Relaxed structures: Fm-3m LaS(100) on C2/c Ba2ZnO3(001)

4 cells of LaS(100) on 2 of Ba2ZnO3(001), with [001] along [100]; the film is strained by −1.1% and −3.4% in the plane and +0.9% along its normal. The learned potential PET-MAD placed the film on the substrate, for up to three pairs of terminations. DFT then relaxed up to 6 Å on each side of the interface, with the rest of the substrate held and the rest of the film rigid, and the same atoms of each slab alone.

The interface (24 Ba, 16 La, 36 O, 16 S and 12 Zn atoms), relaxed in r2SCAN+rVV10:
104
Lattice="5.8028 0 0 0 11.3282 0 0 0 43.2" pbc="T T F"
O 0.705 4.355 7.117
O 3.606 10.02 7.117
Ba 3.178 4.28 7.432
Ba 0.277 9.944 7.432
O 2.915 1.947 8.28
O 0.014 7.611 8.28
Zn 3.253 0.021 8.449
Zn 0.351 5.685 8.449
Ba 0.329 2.322 8.491
Ba 3.23 7.986 8.491
O 4.865 4.572 9.609
O 2.006 5.615 9.575
O 1.963 10.236 9.609
O 4.907 11.279 9.575
Zn 3.605 5.649 10.694
Zn 0.703 11.313 10.694
Ba 3.586 2.306 10.879
Ba 0.684 7.97 10.879
O 0.956 1.919 11.091
O 3.857 7.583 11.091
Ba 0.692 4.479 11.801
Ba 3.593 10.143 11.801
O 3.439 4.546 12.336
O 0.537 10.21 12.336
O 3.748 1.118 13.198
O 0.846 6.782 13.198
Ba 0.7 1.177 13.71
Ba 3.602 6.841 13.71
O 0.402 3.725 14.433
O 3.303 9.389 14.433
Ba 3.605 3.339 14.681
Ba 0.704 9.003 14.681
Zn 0.693 5.641 14.813
Zn 3.594 11.305 14.813
O 2.332 1.077 15.9
O 2.332 5.631 15.9
O 5.234 6.741 15.9
O 5.234 11.295 15.9
Zn 3.972 5.641 16.987
Zn 1.07 11.305 16.987
Ba 1.06 3.339 17.12
Ba 3.961 9.003 17.12
O 4.263 3.725 17.368
O 1.361 9.389 17.368
Ba 3.964 1.177 18.09
Ba 1.063 6.841 18.09
O 0.917 1.118 18.603
O 3.818 6.782 18.603
O 1.226 4.546 19.465
O 4.127 10.21 19.465
Ba 3.906 4.459 20.014
Ba 1.134 10.139 19.993
O 0.752 7.613 20.707
O 3.771 1.906 20.764
Ba 0.935 2.292 20.917
Ba 4.004 7.968 20.859
Zn 1.025 5.703 21.097
Zn 4.031 11.318 21.098
O 5.476 4.678 22.148
O 2.777 10.202 22.129
O 2.676 5.909 22.204
O 5.672 11.114 22.206
Zn 1.532 0.037 23.299
O 1.567 1.976 23.388
Zn 4.192 5.681 23.445
Ba 4.067 2.208 23.518
Ba 1.564 7.955 23.452
Ba 1.1 4.345 24.222
Ba 4.541 9.891 24.174
O 5.106 7.201 24.296
O 3.597 4.342 24.73
O 1.921 10.152 24.77
S 2.462 7.182 26.775
La 5.366 7.149 26.909
S 2.757 1.548 26.993
La 2.334 10.064 27.035
La 3.013 4.343 27.093
S 0.085 4.329 27.151
S 5.256 9.971 27.17
La 5.664 1.487 27.281
La 2.651 1.502 30.036
S 2.68 4.333 30.045
La 2.611 7.154 29.995
S 5.517 7.165 29.964
S 2.587 9.983 30.029
S 5.543 1.496 30.09
La 5.582 4.334 30.065
La 5.487 9.994 30.072
S 2.626 1.493 32.979
La 5.53 1.492 32.985
La 2.628 4.324 32.985
S 5.527 4.325 32.979
S 2.626 7.157 32.979
La 5.53 7.156 32.985
La 2.628 9.988 32.985
S 5.527 9.989 32.979
La 2.625 1.494 35.808
La 5.527 4.326 35.808
La 2.625 7.158 35.808
La 5.527 9.99 35.808
S 5.527 1.494 36.07
S 2.626 4.326 36.07
S 5.527 7.158 36.07
S 2.626 9.99 36.07

The strained slab of Fm-3m LaS(100) alone (16 La and 16 S atoms), relaxed in r2SCAN+rVV10:
32
Lattice="5.8028 0 0 0 11.3282 0 0 0 22.4" pbc="T T F"
S 2.634 1.51 6.661
S 5.535 4.342 6.661
S 2.634 7.174 6.661
S 5.535 10.006 6.661
La 5.535 1.51 6.929
La 2.633 4.342 6.929
La 5.535 7.174 6.929
La 2.634 10.006 6.929
La 2.634 1.509 9.71
La 5.536 4.341 9.711
La 2.634 7.173 9.711
La 5.535 10.005 9.711
S 5.536 1.509 9.757
S 2.635 4.341 9.757
S 5.536 7.173 9.757
S 2.634 10.005 9.757
S 2.634 1.507 12.662
La 5.538 1.507 12.668
La 2.636 4.339 12.668
S 5.535 4.339 12.662
S 2.634 7.171 12.662
La 5.538 7.171 12.668
La 2.636 10.003 12.668
S 5.535 10.004 12.662
La 2.633 1.508 15.491
La 5.535 4.34 15.491
La 2.633 7.173 15.491
La 5.535 10.005 15.491
S 5.535 1.509 15.753
S 2.634 4.341 15.753
S 5.535 7.173 15.753
S 2.634 10.005 15.753
